Relaxed structures: amorphous Ni70Mo30

A learned potential made each cell by melting and quenching, and DFT then relaxed it at 0 K.

A cell of the glass, with its volume free (30 Mo and 70 Ni atoms), relaxed in r2SCAN:
100
Lattice="10.6561 0 0 0 10.6561 0 0 0 10.6561" pbc="T T T"
Ni 8.444 1.321 0.177
Ni 7.43 5.765 0.153
Ni 10.648 8.688 0.19
Mo 2.223 7.031 0.354
Ni 10.635 0.541 0.504
Ni 5.43 4.092 0.526
Ni 2.184 9.844 0.604
Mo 4.786 6.391 0.779
Mo 4.477 0.159 1.172
Ni 10.623 2.787 1.323
Mo 7.567 3.256 1.281
Ni 9.43 4.989 1.427
Ni 6.344 8.343 1.354
Mo 8.652 9.764 1.381
Mo 2.774 3.99 1.515
Ni 2.253 1.461 1.576
Ni 8.672 7.301 1.656
Ni 6.743 0.645 1.901
Ni 0.29 6.692 1.913
Ni 3.835 8.504 1.956
Ni 4.952 2.357 2.086
Ni 1.469 8.538 2.486
Ni 9.052 1.369 2.606
Mo 7.101 5.48 2.646
Mo 0.607 0.067 2.744
Mo 2.92 6.269 2.709
Mo 0.751 4.519 3.002
Ni 4.8 4.589 3.041
Ni 5.349 7.077 3.207
Ni 3.015 10.45 3.19
Ni 9.026 3.683 3.259
Ni 9.913 8.701 3.386
Ni 5.422 9.55 3.394
Ni 7.514 8.362 3.55
Ni 6.745 2.742 3.628
Mo 2.97 2.495 3.719
Ni 0.313 2.308 3.898
Ni 9.158 6.329 3.902
Mo 7.59 0.158 4.143
Ni 5.08 1.086 4.218
Ni 2.962 8.156 4.194
Mo 0.855 6.72 4.496
Ni 9.964 0.165 4.75
Ni 2.939 4.978 4.748
Ni 8.748 2.216 5.089
Mo 7.687 4.531 5.118
Ni 10.271 4.319 5.233
Ni 5.264 5.619 5.185
Mo 1.731 0.821 5.273
Ni 4.771 3.347 5.287
Ni 4.891 7.904 5.348
Ni 0.99 9.05 5.285
Ni 3.783 9.946 5.375
Mo 7.27 7.028 5.584
Mo 9.177 8.714 5.814
Mo 6.257 9.824 5.912
Ni 2.227 3.159 6.021
Mo 6.577 1.959 6.269
Ni 9.593 6.262 6.389
Ni 10.636 2.35 6.456
Ni 1.315 5.376 6.503
Mo 2.757 7.482 6.6
Mo 4.106 1.32 6.666
Ni 8.363 0.326 6.798
Ni 0.003 10.572 7.049
Ni 6.268 4.437 7.08
Mo 3.732 5.005 7.23
Ni 2.297 9.9 7.196
Ni 8.573 3.65 7.281
Ni 5.594 6.827 7.326
Ni 1.84 1.522 7.755
Ni 7.484 8.699 7.827
Mo 4.631 9.034 7.869
Mo 10.456 8.175 8.117
Ni 6.098 0.3 8.212
Ni 10.372 4.824 8.177
Ni 1.804 3.752 8.317
Mo 7.952 6.087 8.269
Mo 4.916 2.864 8.529
Ni 7.753 1.841 8.588
Ni 1.563 6.206 8.714
Mo 10.215 1.969 8.786
Ni 3.83 6.902 8.979
Ni 2.185 8.531 9.087
Mo 9.036 10.25 9.097
Ni 5.488 5.351 9.156
Ni 0.969 10.482 9.213
Mo 3.539 0.362 9.252
Ni 7.121 3.841 9.378
Ni 6.134 7.601 9.582
Ni 3.284 4.708 9.873
Ni 1.564 2.167 10.116
Ni 9.292 3.763 10.068
Mo 9.96 6.342 10.083
Ni 8.337 8.129 10.077
Ni 6.65 9.998 10.339
Ni 6.066 1.695 10.41
Ni 4.318 8.85 10.374
Ni 0.926 4.558 10.543
Ni 3.836 2.385 10.63

A cell of the glass, with its volume free (30 Mo and 70 Ni atoms), relaxed in r2SCAN:
100
Lattice="10.6637 0 0 0 10.6637 0 0 0 10.6637" pbc="T T T"
Mo 1.105 7.296 0.219
Ni 3.773 7.711 0.545
Ni 1.757 9.662 0.47
Ni 9.066 3.685 0.616
Ni 4.653 2.988 0.781
Ni 7.485 5.588 0.772
Ni 7.858 9.662 0.839
Ni 2.488 1.493 0.915
Ni 0.221 0.609 1.075
Ni 5.049 5.456 1.098
Ni 9.309 7.298 1.092
Mo 0.235 5.195 1.202
Ni 6.358 7.642 1.209
Ni 3.962 10.038 1.179
Ni 5.929 0.837 1.271
Ni 8.166 1.664 1.445
Ni 2.376 3.697 1.404
Ni 0.238 2.704 1.827
Ni 6.672 3.713 2.149
Ni 2.635 5.971 2.097
Mo 10.442 9.201 2.186
Ni 2.191 8.258 2.383
Ni 4.535 7.354 2.737
Mo 6.05 9.5 2.712
Ni 8.735 5.426 2.821
Ni 1.919 10.596 2.768
Mo 4.147 1.142 2.91
Ni 8.091 8.091 2.993
Ni 8.318 10.583 3.008
Mo 4.212 4.048 3.061
Mo 6.405 6.043 3.296
Mo 0.199 6.982 3.287
Ni 2.042 2.292 3.409
Mo 9.089 2.977 3.374
Ni 10.55 0.843 3.526
Mo 6.586 1.68 3.583
Mo 1.14 4.581 3.555
Ni 3.784 9.407 3.662
Ni 9.7 9.361 4.513
Ni 7.128 3.95 4.58
Mo 3.049 6.715 4.617
Mo 1.451 8.928 4.762
Ni 9.664 4.881 4.906
Ni 7.207 9.579 4.894
Ni 4.429 2.458 4.969
Ni 5.143 0.129 5.064
Ni 2.56 0.701 5.137
Ni 8.629 1.042 5.119
Ni 4.933 4.898 5.226
Mo 8.84 7.257 5.235
Mo 5.407 7.876 5.239
Mo 0.322 2.432 5.306
Mo 2.524 4.116 5.446
Ni 6.929 6.023 5.82
Ni 0.754 6.19 5.79
Ni 0.093 0.181 5.97
Ni 3.59 9.312 5.968
Ni 6.52 1.89 6.056
Ni 8.76 3.209 6.325
Ni 0.064 8.35 6.683
Ni 8.678 9.538 6.719
Ni 2.357 7.568 6.873
Ni 0.375 4.181 7.11
Ni 2.156 2.182 7.169
Ni 4.34 3.238 7.162
Mo 6.593 4.117 7.167
Ni 4.768 6.144 7.219
Mo 9.186 5.776 7.307
Ni 1.891 10.217 7.274
Ni 6.359 10.282 7.264
Mo 4.078 0.661 7.482
Mo 7.112 7.813 7.572
Mo 8.254 1.227 7.693
Ni 10.566 2.007 7.769
Mo 2.669 4.902 7.839
Ni 4.734 8.533 7.774
Ni 10.3 10.346 8.254
Ni 5.913 2.007 8.403
Ni 0.781 6.281 8.468
Ni 9.576 7.85 8.646
Ni 8.897 3.571 8.747
Ni 1.172 8.699 8.893
Ni 7.35 5.41 9.024
Ni 3.067 7.239 8.979
Ni 8.083 9.713 9.005
Ni 5.034 4.4 9.229
Ni 3.346 9.615 9.35
Mo 1.577 0.832 9.397
Ni 3.126 2.851 9.415
Mo 5.429 6.824 9.581
Mo 0.648 3.544 9.73
Ni 9.531 5.736 9.896
Ni 7.092 0.88 9.989
Ni 4.426 0.959 10.028
Mo 9.501 1.355 10.027
Ni 7.747 7.601 10.035
Mo 5.733 9.423 10.011
Mo 2.81 5.262 10.338
Mo 6.869 3.283 10.383
Ni 10.028 9.379 10.437

A cell of the glass, with its volume free (30 Mo and 70 Ni atoms), relaxed in r2SCAN:
100
Lattice="10.6619 0 0 0 10.6619 0 0 0 10.6619" pbc="T T T"
Ni 0.4 4.772 0.071
Ni 5.985 8.082 0.06
Ni 8.385 8.142 0.134
Ni 8.506 4.059 0.269
Ni 10.61 8.606 0.302
Ni 2.158 9.14 0.333
Ni 4.258 9.921 0.254
Ni 6.571 10.341 0.655
Mo 5.156 5.337 0.828
Ni 3.808 7.473 0.76
Ni 6.33 3.114 0.916
Ni 7.389 6.22 0.894
Mo 9.127 10.499 0.926
Ni 3.903 3.1 0.98
Ni 2.774 0.97 1.068
Ni 1.436 6.866 1.078
Ni 9.667 6.436 1.392
Mo 5.108 1.198 1.932
Ni 8.535 2.06 1.875
Ni 1.962 4.151 1.987
Mo 0.602 1.959 2.125
Ni 0.912 10.177 2.058
Ni 10.055 4.118 2.179
Ni 7.507 8.555 2.186
Mo 5.015 9.215 2.399
Mo 7.641 4.483 2.619
Ni 3.297 6.101 2.66
Ni 2.426 8.381 2.671
Ni 10.174 8.393 2.701
Ni 7.309 0.132 2.841
Mo 5.768 6.764 2.814
Mo 4.825 4.035 3.224
Mo 0.671 6 3.191
Ni 2.953 0.044 3.272
Ni 9.688 0.367 3.39
Ni 2.932 2.397 3.398
Ni 6.784 2.387 3.549
Ni 8.364 6.834 3.536
Ni 9.276 2.628 4.045
Ni 0.726 3.68 4.119
Ni 5.169 0.443 4.154
Ni 0.957 1.304 4.543
Ni 2.804 4.621 4.497
Mo 1.053 9.504 4.524
Mo 8.77 9.166 4.575
Ni 2.243 7.008 4.732
Mo 6.3 8.646 4.696
Mo 6.638 4.963 4.87
Mo 9.332 5.088 4.9
Mo 3.777 8.9 4.905
Ni 10.448 7.394 5.002
Ni 4.544 6.358 5.072
Ni 7.421 0.551 5.151
Ni 5.289 2.494 5.391
Mo 3.257 1.036 5.602
Ni 7.771 2.873 5.864
Ni 7.835 7.081 5.979
Mo 9.61 0.994 6.128
Ni 1.67 2.901 6.158
Mo 1.12 5.385 6.265
Ni 5.514 10.374 6.345
Ni 10.043 3.377 6.389
Ni 3.819 3.976 6.652
Ni 10.075 9.267 6.663
Ni 1.254 0.337 6.888
Mo 1.516 8.136 6.887
Ni 7.693 9.353 6.944
Ni 5.786 5.798 7.126
Ni 5.176 8.114 7.071
Ni 8.179 5.005 7.242
Ni 9.917 6.69 7.225
Ni 3.341 9.846 7.225
Mo 3.294 6.402 7.287
Mo 6.139 3.453 7.516
Mo 7.239 1.038 7.738
Ni 4.695 1.475 7.668
Ni 2.69 2.313 8.112
Ni 0.396 2.189 8.292
Ni 10.533 4.594 8.333
Mo 8.654 2.989 8.541
Ni 2.155 4.572 8.462
Mo 7.256 7.359 8.483
Mo 9.646 0.263 8.734
Ni 9.648 8.426 8.783
Ni 1.152 9.504 8.841
Mo 5.371 9.93 8.79
Ni 3.411 8.333 9.089
Mo 1.166 6.883 9.192
Ni 2.922 0.358 9.324
Mo 4.398 3.822 9.281
Ni 4.867 6.485 9.284
Ni 6.799 4.963 9.435
Ni 7.674 9.74 9.371
Mo 9.144 6.058 9.614
Ni 5.084 1.498 10.066
Ni 7.637 1.546 10.287
Mo 1.795 2.806 10.364
Ni 0.751 0.448 10.518
Ni 9.989 2.29 10.566
Ni 2.826 5.287 10.633

A cell of the glass, with its volume free (30 Mo and 70 Ni atoms), relaxed in r2SCAN:
100
Lattice="10.664 0 0 0 10.664 0 0 0 10.664" pbc="T T T"
Mo 6.066 8.049 0.149
Ni 1.087 0.811 0.36
Ni 6.713 3.103 0.405
Ni 1.411 7.024 0.405
Ni 2.261 2.845 0.582
Mo 6.132 0.777 0.684
Ni 7.97 10.017 0.732
Ni 7.968 6.023 0.764
Ni 0.154 4.552 1.019
Ni 4.223 9.924 1.002
Ni 1.965 9.428 1.062
Ni 8.723 1.621 1.217
Ni 3.749 4.808 1.205
Ni 10.36 8.977 1.214
Ni 4.445 2.455 1.537
Mo 3.667 7.486 1.664
Ni 10.088 6.667 1.816
Ni 0.282 2.416 1.99
Ni 8.029 8.123 1.986
Mo 8.532 4.038 2.185
Mo 6.004 6.558 2.217
Mo 2.576 0.902 2.292
Ni 5.86 4.219 2.456
Mo 1.735 5.709 2.462
Ni 5.822 9.086 2.451
Mo 10.369 0.161 2.639
Ni 6.859 2.133 2.645
Ni 1.263 8.053 2.813
Ni 2.344 3.436 2.886
Ni 5.008 0.649 2.996
Ni 8.379 6.196 3.335
Ni 3.398 9.316 3.321
Mo 7.782 10.494 3.29
Ni 3.97 5.475 3.5
Ni 0.097 4.124 3.607
Mo 9.621 8.596 3.769
Mo 9.11 2.175 3.934
Mo 4.298 2.959 4.095
Ni 1.11 1.736 4.241
Ni 7.103 8.066 4.25
Ni 0.042 6.357 4.283
Ni 6.418 5.672 4.495
Ni 1.328 9.831 4.484
Mo 4.686 7.6 4.596
Ni 3.228 0.694 4.665
Ni 5.644 9.917 4.738
Mo 6.609 3.202 4.881
Ni 2.102 4.768 4.972
Ni 8.879 4.578 5.058
Mo 2.218 7.345 5.051
Mo 9.833 0.359 5.548
Ni 7.319 0.901 5.551
Ni 4.414 5.248 5.805
Ni 5.083 1.309 5.881
Mo 8.579 6.813 5.861
Ni 10.634 8.312 5.907
Ni 3.616 9.428 6.033
Ni 2.766 2.623 6.109
Mo 0.252 3.316 6.063
Ni 8.15 9.259 6.06
Mo 1.546 0.533 6.518
Ni 0.501 5.87 6.545
Ni 6.291 7.335 6.488
Ni 6.906 4.886 6.638
Mo 8.457 2.778 6.887
Ni 3.517 7.106 7.146
Ni 5.852 9.962 7.073
Mo 4.891 3.25 7.256
Ni 1.787 8.782 7.388
Ni 2.666 4.721 7.532
Ni 9.073 5.058 7.603
Ni 8.281 0.43 7.717
Ni 10.255 9.786 7.722
Ni 3.751 0.556 7.817
Ni 10.412 1.628 7.995
Ni 9.815 7.431 7.951
Ni 5.15 5.56 8.13
Ni 0.364 4.129 8.369
Mo 6.108 1.459 8.506
Ni 5.236 7.983 8.452
Mo 7.575 8.927 8.52
Ni 1.505 6.658 8.566
Mo 2.152 2.495 8.679
Ni 6.864 3.893 8.801
Mo 7.433 6.359 8.846
Ni 1.562 0.033 8.899
Ni 8.337 2.016 9.454
Ni 5.294 10.076 9.452
Ni 0.583 8.673 9.601
Mo 3.133 8.829 9.583
Mo 4.326 3.477 9.77
Ni 10.216 5.946 9.79
Mo 3.674 6.401 9.819
Mo 9.735 0.065 9.938
Ni 1.9 4.792 10.039
Ni 3.554 1.03 10.236
Ni 10.625 2.648 10.214
Ni 8.772 4.162 10.273
Mo 8.95 7.945 10.297
Ni 5.854 5.361 10.596

A cell of the glass, with its volume free (30 Mo and 70 Ni atoms), relaxed in r2SCAN:
100
Lattice="10.667 0 0 0 10.667 0 0 0 10.667" pbc="T T T"
Ni 2.609 4.948 0.017
Mo 6.688 6.439 0.272
Mo 4.383 10.364 0.275
Ni 1.718 0.143 0.355
Ni 6.993 1.371 0.527
Mo 2.481 8.423 0.593
Mo 9.449 10.347 0.601
Ni 0.038 2.006 0.841
Ni 4.081 6.647 0.812
Ni 8.735 3.517 1.382
Ni 0.837 4.223 1.441
Mo 9.577 5.836 1.403
Ni 10.59 8.298 1.38
Ni 5.482 8.484 1.659
Ni 4.834 1.452 1.816
Mo 2.55 2.347 1.76
Mo 7.973 7.899 1.816
Mo 6.282 3.763 1.916
Ni 3.783 4.721 2.042
Ni 1.642 6.38 2.091
Ni 7.11 10.236 2.229
Ni 8.799 1.315 2.348
Ni 3.062 10.424 2.352
Mo 0.617 0.395 2.619
Ni 5.683 6.232 2.699
Ni 3.654 7.724 2.902
Ni 1.523 8.715 2.942
Mo 0.002 2.872 3.326
Mo 7.926 5.593 3.387
Mo 6.508 1.625 3.458
Ni 4.207 3.005 3.503
Ni 10.27 7.235 3.454
Mo 9.144 9.431 3.514
Ni 5.111 10.058 3.465
Ni 2.106 4.303 3.689
Ni 8.297 3.228 3.837
Ni 6.814 8.12 3.923
Ni 4.037 5.55 4.33
Mo 2.149 1.558 4.41
Ni 1.984 7.001 4.451
Ni 6.04 3.934 4.611
Ni 3.131 9.69 4.635
Mo 10.517 5.199 4.666
Mo 9.386 0.894 4.813
Ni 7.111 10.32 4.793
Mo 0.752 9.686 5.014
Ni 4.631 1.333 5.111
Mo 4.628 7.854 5.109
Ni 6.293 6.163 5.306
Ni 8.611 7.072 5.335
Ni 8.096 4.671 5.727
Ni 1.24 3.481 5.788
Ni 9.638 3.003 5.901
Mo 3.758 3.61 5.869
Ni 0.151 7.495 5.922
Mo 7.188 2.233 6.109
Ni 9.011 9.415 6.151
Ni 5.08 10.015 6.174
Ni 0.663 1.236 6.429
Ni 1.982 5.649 6.355
Ni 6.853 8.307 6.387
Ni 2.57 8.127 6.569
Ni 4.321 5.937 6.732
Mo 2.868 0.073 6.845
Ni 7.106 10.63 7.095
Mo 10.08 5.335 7.212
Mo 6.022 4.077 7.381
Ni 7.488 6.147 7.401
Ni 9.177 1.141 7.458
Ni 4.75 1.801 7.52
Mo 0.438 9.634 7.494
Ni 2.36 2.42 7.561
Ni 4.785 8.155 7.626
Ni 9.266 7.732 7.865
Ni 8.415 3.68 8.022
Ni 0.051 2.924 8.071
Ni 0.959 7.23 8.103
Ni 3.767 4.146 8.477
Ni 1.43 4.823 8.564
Ni 6.901 1.745 8.669
Ni 5.354 10.314 8.688
Ni 5.565 6.017 8.839
Ni 7.005 8.028 8.773
Mo 3.18 6.647 8.916
Ni 2.749 9.146 8.862
Mo 8.569 10.006 8.947
Ni 0.387 0.728 9.187
Ni 3.115 0.873 9.183
Ni 8.582 5.726 9.457
Mo 9.002 2.045 9.843
Ni 0.442 8.971 9.815
Mo 1.808 2.803 9.964
Ni 4.923 8.199 9.97
Mo 4.942 2.297 10.088
Ni 7.152 3.798 10.149
Ni 10.181 4.144 10.095
Ni 8.958 7.874 10.275
Mo 0.681 6.505 10.368
Ni 4.909 4.59 10.592
Ni 6.912 9.495 10.66
